Relaxed structures: Imma Zn2SnO4(001) [spinel (100)] on Imma SiB3(100)

2 cells of Zn2SnO4(001) on 1 of SiB3(100), with [010] along [001]; the film is strained by +4.8% and −0.6% in the plane and −2.5% along its normal. The learned potential PET-MAD placed the film on the substrate, for up to three pairs of terminations. DFT then relaxed up to 6 Å on each side of the interface, with the rest of the substrate held and the rest of the film rigid, and the same atoms of each slab alone.

The strained slab of Imma Zn2SnO4(001) [spinel (100)] alone (96 O, 24 Sn and 48 Zn atoms), relaxed in r2SCAN+rVV10:
168
Lattice="6.1996 0 0 0 12.5422 0 0 0 38.4" pbc="T T F"
O 3.1 1.325 7.421
O 0 1.362 7.391
O 0 4.918 7.39
O 3.1 4.955 7.42
O 0 7.633 7.39
O 3.1 7.596 7.421
O 0 11.189 7.391
O 3.1 11.226 7.421
Sn 1.538 0.004 7.594
Sn 4.661 0.004 7.594
Sn 1.538 6.275 7.594
Sn 4.661 6.276 7.594
Zn 0 3.14 8.482
Zn 0 9.411 8.482
Zn 3.099 1.61 9.528
Zn 3.1 4.67 9.528
Zn 3.099 7.881 9.528
Zn 3.1 10.942 9.528
O 1.665 0.004 9.589
O 4.534 0.004 9.59
O 1.649 3.14 9.604
O 4.55 3.14 9.603
O 1.665 6.276 9.589
O 4.534 6.276 9.59
O 1.649 9.411 9.604
O 4.55 9.411 9.603
Zn 0 0.004 10.627
Zn 0 6.276 10.626
Sn 1.55 3.141 11.649
Sn 4.649 3.14 11.649
Sn 1.55 9.412 11.649
Sn 4.649 9.411 11.649
O 0 1.73 11.663
O 3.099 1.726 11.654
O 0 4.551 11.663
O 3.1 4.555 11.654
O 0 8.001 11.663
O 3.099 7.997 11.654
O 0 10.822 11.663
O 3.1 10.826 11.654
Zn 3.1 0.006 12.785
Zn 3.1 6.277 12.785
O 1.424 3.141 13.678
O 4.774 3.139 13.678
O 1.424 9.412 13.678
O 4.774 9.41 13.678
O 1.425 0.004 13.836
O 4.774 0.003 13.837
Zn 0.001 1.572 13.756
Zn 6.199 4.707 13.759
O 1.425 6.275 13.836
O 4.774 6.274 13.837
Zn 0.001 7.843 13.756
Zn 6.199 10.979 13.759
Zn 3.099 3.142 14.729
Zn 3.099 9.413 14.729
Sn 1.55 0.005 15.869
Sn 4.65 0.006 15.869
O 0.002 1.432 15.88
O 3.101 1.431 15.857
O 6.197 4.849 15.882
O 3.099 4.85 15.857
Sn 1.55 6.276 15.869
Sn 4.65 6.277 15.869
O 0.002 7.703 15.88
O 3.101 7.702 15.857
O 3.099 11.121 15.857
O 6.197 11.12 15.882
Zn 0.001 3.141 17.009
Zn 0.001 9.412 17.009
O 1.675 0.003 17.902
O 4.524 0.006 17.902
O 1.675 6.274 17.902
O 4.524 6.277 17.902
Zn 3.099 1.572 17.982
Zn 3.1 4.707 17.98
Zn 3.099 7.843 17.982
Zn 3.1 10.979 17.98
O 1.674 3.138 18.061
O 4.525 3.139 18.06
O 1.674 9.409 18.061
O 4.525 9.41 18.06
Zn 6.199 0.006 18.953
Zn 6.199 6.277 18.953
O 3.098 1.714 20.105
O 6.198 1.715 20.08
Sn 1.55 3.142 20.093
Sn 4.649 3.141 20.093
O 0.001 4.566 20.081
O 3.102 4.567 20.104
O 3.098 7.985 20.105
O 6.198 7.986 20.08
Sn 1.55 9.413 20.093
Sn 4.649 9.412 20.093
O 0.001 10.837 20.081
O 3.102 10.838 20.104
Zn 3.1 0.006 21.233
Zn 3.1 6.277 21.233
O 1.424 3.141 22.126
O 4.774 3.139 22.125
O 1.424 9.412 22.126
O 4.774 9.41 22.125
Zn 0.001 1.572 22.204
Zn 6.199 4.707 22.206
Zn 0.001 7.843 22.204
Zn 6.199 10.979 22.206
O 1.425 0.004 22.284
O 4.774 0.003 22.284
O 1.425 6.275 22.284
O 4.774 6.274 22.284
Zn 3.099 3.142 23.177
Zn 3.099 9.413 23.177
Sn 1.55 0.005 24.317
Sn 4.65 0.006 24.317
O 0.002 1.432 24.328
O 3.101 1.431 24.305
O 6.197 4.849 24.329
O 3.099 4.85 24.304
Sn 1.55 6.276 24.317
Sn 4.65 6.277 24.317
O 0.002 7.703 24.328
O 3.101 7.702 24.305
O 3.099 11.121 24.304
O 6.197 11.12 24.329
Zn 0.001 3.141 25.457
Zn 0.001 9.412 25.457
O 1.675 0.003 26.349
O 4.524 0.006 26.349
O 1.675 6.274 26.349
O 4.524 6.277 26.349
Zn 3.099 1.572 26.43
Zn 3.1 4.707 26.428
Zn 3.099 7.843 26.43
Zn 3.1 10.979 26.428
O 1.683 3.14 26.469
O 4.516 3.14 26.468
O 1.683 9.411 26.469
O 4.516 9.411 26.468
Zn 0 0.004 27.388
Zn 0 6.275 27.388
O 6.199 1.729 28.482
Sn 1.529 3.139 28.496
Sn 4.67 3.139 28.495
O 0 4.549 28.481
O 6.199 8 28.482
Sn 1.529 9.41 28.496
Sn 4.67 9.41 28.495
O 0 10.82 28.481
O 3.1 1.761 28.585
O 3.101 4.516 28.584
O 3.1 8.032 28.585
O 3.101 10.787 28.584
Zn 3.099 0.001 29.888
Zn 3.099 6.272 29.888
Zn 0.001 1.357 30.591
O 1.337 3.137 30.602
O 4.867 3.137 30.602
Zn 6.198 4.917 30.593
Zn 0.001 7.628 30.591
O 1.337 9.408 30.602
O 4.867 9.408 30.602
Zn 6.198 11.188 30.593
O 1.399 0 30.698
O 4.796 0.004 30.701
O 1.399 6.271 30.698
O 4.796 6.275 30.701
Zn 3.102 3.131 31.016
Zn 3.102 9.402 31.016

The interface (144 B, 96 O, 48 Si, 24 Sn and 48 Zn atoms), relaxed in r2SCAN+rVV10:
360
Lattice="6.1996 0 0 0 12.5422 0 0 0 64" pbc="T T F"
Si 3.209 9.412 6.816
Si 5.437 9.403 7.353
B 0.766 0.062 7.732
B 0.764 6.2 7.73
B 5.363 0.109 7.785
B 5.361 6.152 7.785
B 6.125 7.674 8.1
B 6.126 11.131 8.102
B 0.007 1.439 8.248
B 0.007 4.824 8.247
Si 3.087 8.169 8.839
Si 3.088 10.624 8.877
B 1.453 0.928 9.041
B 1.454 5.333 9.041
B 1.397 7.182 9.001
B 1.399 11.622 9.004
B 4.759 1.021 9.096
Si 3.089 2.025 9.074
Si 3.087 4.229 9.079
B 4.755 5.235 9.094
B 4.716 7.076 9.068
B 4.718 11.726 9.069
B 6.17 7.659 9.938
B 6.172 11.147 9.942
B 0.025 1.46 10.015
B 0.023 4.801 10.013
B 5.245 0.045 10.518
B 5.244 6.218 10.515
B 0.966 6.275 10.488
B 0.968 12.529 10.49
Si 5.812 9.402 10.964
Si 0.419 3.131 11.061
Si 3.485 9.407 11.221
Si 2.733 3.134 11.335
B 4.063 0.021 11.762
B 4.062 6.246 11.761
B 2.141 6.293 11.751
B 2.143 12.517 11.752
B 3.083 1.411 12.31
B 3.082 4.859 12.312
B 3.12 7.692 12.283
B 3.121 11.119 12.288
B 1.681 0.869 13.215
B 4.488 0.934 13.215
Si 6.184 1.94 13.215
Si 6.184 4.332 13.215
B 4.488 5.337 13.215
B 1.681 5.402 13.215
B 4.519 7.14 13.215
B 1.712 7.205 13.215
Si 0.016 8.211 13.215
Si 0.016 10.603 13.215
B 1.712 11.608 13.215
B 4.519 11.673 13.215
B 3.084 1.414 14.141
B 3.084 4.857 14.141
B 3.116 7.685 14.141
B 3.116 11.128 14.141
B 4.062 0.02 14.678
B 2.137 6.291 14.678
B 4.062 6.251 14.678
B 2.137 12.522 14.678
Si 2.706 3.136 15.151
Si 3.494 9.407 15.151
Si 0.394 3.136 15.455
Si 5.806 9.407 15.455
B 5.237 0.02 15.928
B 0.963 6.291 15.928
B 5.237 6.251 15.928
B 0.963 12.522 15.928
B 0.016 1.414 16.465
B 0.016 4.857 16.465
B 6.184 7.685 16.465
B 6.184 11.128 16.465
B 1.419 0.869 17.391
B 4.812 0.934 17.391
Si 3.116 1.94 17.391
Si 3.116 4.332 17.391
B 4.812 5.337 17.391
B 1.419 5.402 17.391
B 4.781 7.14 17.391
B 1.388 7.205 17.391
Si 3.084 8.211 17.391
Si 3.084 10.603 17.391
B 1.388 11.608 17.391
B 4.781 11.673 17.391
B 0.016 1.414 18.317
B 0.016 4.857 18.317
B 6.184 7.685 18.317
B 6.184 11.128 18.317
B 5.237 0.02 18.854
B 0.963 6.291 18.854
B 5.237 6.251 18.854
B 0.963 12.522 18.854
Si 0.394 3.136 19.327
Si 5.806 9.407 19.327
Si 2.706 3.136 19.631
Si 3.494 9.407 19.631
B 4.062 0.02 20.104
B 2.137 6.291 20.104
B 4.062 6.251 20.104
B 2.137 12.522 20.104
B 3.084 1.414 20.641
B 3.084 4.857 20.641
B 3.116 7.685 20.641
B 3.116 11.128 20.641
B 1.681 0.869 21.567
B 4.488 0.934 21.567
Si 6.184 1.94 21.567
Si 6.184 4.332 21.567
B 4.488 5.337 21.567
B 1.681 5.402 21.567
B 4.519 7.14 21.567
B 1.712 7.205 21.567
Si 0.016 8.211 21.567
Si 0.016 10.603 21.567
B 1.712 11.608 21.567
B 4.519 11.673 21.567
B 3.084 1.414 22.494
B 3.084 4.857 22.494
B 3.116 7.685 22.494
B 3.116 11.128 22.494
B 4.062 0.02 23.03
B 2.137 6.291 23.03
B 4.062 6.251 23.03
B 2.137 12.522 23.03
Si 2.706 3.136 23.503
Si 3.494 9.407 23.503
Si 0.394 3.136 23.808
Si 5.806 9.407 23.808
B 5.237 0.02 24.281
B 0.963 6.291 24.281
B 5.237 6.251 24.281
B 0.963 12.522 24.281
B 0.016 1.414 24.817
B 0.016 4.857 24.817
B 6.184 7.685 24.817
B 6.184 11.128 24.817
B 1.419 0.869 25.744
B 4.812 0.934 25.744
Si 3.116 1.94 25.744
Si 3.116 4.332 25.744
B 4.812 5.337 25.744
B 1.419 5.402 25.744
B 4.781 7.14 25.744
B 1.388 7.205 25.744
Si 3.084 8.211 25.744
Si 3.084 10.603 25.744
B 1.388 11.608 25.744
B 4.781 11.673 25.744
B 0.017 1.419 26.66
B 0.019 4.853 26.663
B 6.179 7.697 26.657
B 6.183 11.123 26.671
B 5.243 0.023 27.21
B 0.949 6.3 27.201
B 5.238 6.255 27.204
B 0.965 12.529 27.215
Si 0.372 3.126 27.669
Si 5.859 9.399 27.702
Si 2.683 3.113 28.01
Si 3.535 9.402 28.011
B 2.131 0.009 28.496
B 4.095 0.038 28.489
B 4.072 6.236 28.471
B 2.097 6.288 28.47
B 3.049 4.859 28.981
B 3.107 7.676 29.016
B 3.129 11.134 28.993
B 3.114 1.418 29.07
Si 6.16 4.242 29.894
B 4.483 5.268 29.913
B 1.611 5.362 29.91
B 1.693 0.909 30.001
B 4.548 0.944 29.975
Si 0.017 1.99 30.001
B 4.563 7.101 29.972
B 1.642 7.179 29.967
Si 6.192 8.285 30.009
Si 0.027 10.521 30.018
B 1.683 11.622 29.962
B 4.59 11.666 29.951
B 3.113 7.425 30.726
B 3.143 11.327 30.71
B 3.015 4.726 30.754
B 3.136 1.476 30.912
B 4.053 0.022 31.399
B 3.979 6.108 31.359
B 2.188 6.162 31.368
B 2.229 12.539 31.406
Si 2.888 3.188 32.036
Si 0.693 2.992 32.929
O 3.544 3.914 33.388
O 0.092 1.609 33.475
O 0.163 4.424 33.464
Sn 4.613 6.082 33.499
Sn 1.577 6.358 33.505
O 6.13 7.429 33.64
O 0.044 11.083 33.612
Sn 1.675 12.268 33.572
Sn 4.628 12.301 33.561
O 3.162 10.843 33.733
O 3.173 7.564 33.809
O 3.133 1.173 33.944
Zn 3.16 9.248 34.823
Zn 3.272 2.767 35
O 4.775 5.873 35.496
O 1.511 5.956 35.487
O 1.454 12.332 35.637
O 4.865 12.355 35.621
Zn 0.09 4.498 35.739
Zn 6.193 7.651 35.68
Zn 0.052 10.745 35.659
Zn 0.086 1.268 35.821
O 1.505 2.929 35.824
O 1.45 9.162 35.819
O 4.846 9.186 35.838
O 4.97 2.892 35.882
Zn 3.148 6.042 36.65
Zn 3.166 12.328 36.633
O 3.191 1.506 37.815
Sn 1.64 2.922 37.85
O 3.19 4.346 37.817
O 0.055 7.725 37.809
O 3.163 7.74 37.804
Sn 1.605 9.179 37.833
Sn 4.717 9.191 37.846
O 3.159 10.603 37.816
O 0.101 1.494 37.901
Sn 4.753 2.922 37.874
O 0.098 4.358 37.859
O 0.065 10.604 37.863
Zn 0.075 6.046 38.978
Zn 0.075 12.317 38.978
Zn 3.175 1.341 39.949
O 1.75 2.908 39.87
O 4.599 2.91 39.871
Zn 3.175 7.612 39.949
O 1.75 9.179 39.87
O 4.599 9.181 39.871
Zn 3.174 4.477 39.951
O 1.749 6.043 40.029
O 4.6 6.044 40.029
Zn 3.174 10.748 39.951
O 1.749 12.314 40.029
O 4.6 12.315 40.029
Zn 0.074 2.911 40.922
Zn 0.074 9.182 40.922
O 0.076 1.2 42.05
O 0.074 4.619 42.049
O 0.076 7.471 42.05
O 0.074 10.89 42.049
O 3.177 1.201 42.073
O 3.172 4.619 42.074
Sn 1.625 6.046 42.061
Sn 4.724 6.045 42.062
O 3.177 7.472 42.073
O 3.172 10.89 42.074
Sn 1.625 12.318 42.061
Sn 4.724 12.317 42.062
Zn 3.175 2.911 43.202
Zn 3.175 9.182 43.202
O 1.499 6.046 44.094
O 4.849 6.043 44.094
O 1.499 12.317 44.094
O 4.849 12.315 44.094
Zn 0.074 1.341 44.175
Zn 0.075 4.477 44.172
Zn 0.074 7.612 44.175
Zn 0.075 10.748 44.172
O 1.5 2.908 44.253
O 4.849 2.908 44.253
O 1.5 9.179 44.253
O 4.849 9.179 44.253
Zn 3.174 6.047 45.146
Zn 3.174 12.318 45.146
O 0.073 1.483 46.298
O 3.174 1.484 46.273
Sn 1.625 2.91 46.286
Sn 4.725 2.911 46.285
O 0.077 4.336 46.297
O 3.176 4.336 46.273
O 0.073 7.754 46.298
O 3.174 7.755 46.273
Sn 1.625 9.181 46.286
Sn 4.725 9.182 46.285
O 0.077 10.607 46.297
O 3.176 10.607 46.273
Zn 0.075 6.046 47.425
Zn 0.075 12.317 47.425
O 1.75 2.908 48.318
O 4.599 2.91 48.318
O 1.75 9.179 48.318
O 4.599 9.181 48.318
Zn 3.175 1.341 48.396
Zn 3.174 4.477 48.399
Zn 3.175 7.612 48.396
Zn 3.174 10.748 48.399
O 1.749 6.043 48.477
O 4.6 6.044 48.477
O 1.749 12.314 48.477
O 4.6 12.315 48.477
Zn 0.074 2.911 49.37
Zn 0.074 9.182 49.37
O 0.076 1.2 50.497
O 3.177 1.201 50.52
O 0.074 4.619 50.497
O 3.172 4.619 50.522
Sn 1.625 6.046 50.509
Sn 4.724 6.045 50.509
O 0.076 7.471 50.497
O 3.177 7.472 50.52
O 0.074 10.89 50.497
O 3.172 10.89 50.522
Sn 1.625 12.318 50.509
Sn 4.724 12.317 50.509
Zn 3.175 2.911 51.649
Zn 3.175 9.182 51.649
O 1.499 6.046 52.542
O 4.849 6.043 52.542
O 1.499 12.317 52.542
O 4.849 12.315 52.542
Zn 0.074 1.341 52.623
Zn 0.075 4.477 52.62
Zn 0.074 7.612 52.623
Zn 0.075 10.748 52.62
O 1.491 2.909 52.66
O 4.858 2.909 52.661
O 1.491 9.181 52.66
O 4.858 9.18 52.661
Zn 3.174 6.045 53.58
Zn 3.174 12.316 53.58
O 3.174 1.498 54.675
Sn 1.645 2.908 54.688
Sn 4.704 2.909 54.689
O 3.175 4.318 54.674
O 3.174 7.769 54.675
Sn 1.645 9.179 54.688
Sn 4.704 9.18 54.689
O 3.175 10.589 54.674
O 0.074 1.53 54.778
O 0.076 4.285 54.777
O 0.074 7.801 54.778
O 0.076 10.556 54.777
Zn 0.074 6.041 56.081
Zn 0.074 12.312 56.081
Zn 3.176 1.126 56.783
O 1.842 2.906 56.795
O 4.512 2.906 56.795
Zn 3.173 4.686 56.786
Zn 3.176 7.397 56.783
O 1.842 9.177 56.795
O 4.512 9.177 56.795
Zn 3.173 10.957 56.786
O 1.771 6.044 56.894
O 4.573 6.041 56.89
O 1.771 12.315 56.894
O 4.573 12.312 56.89
Zn 0.077 2.9 57.209
Zn 0.077 9.171 57.209
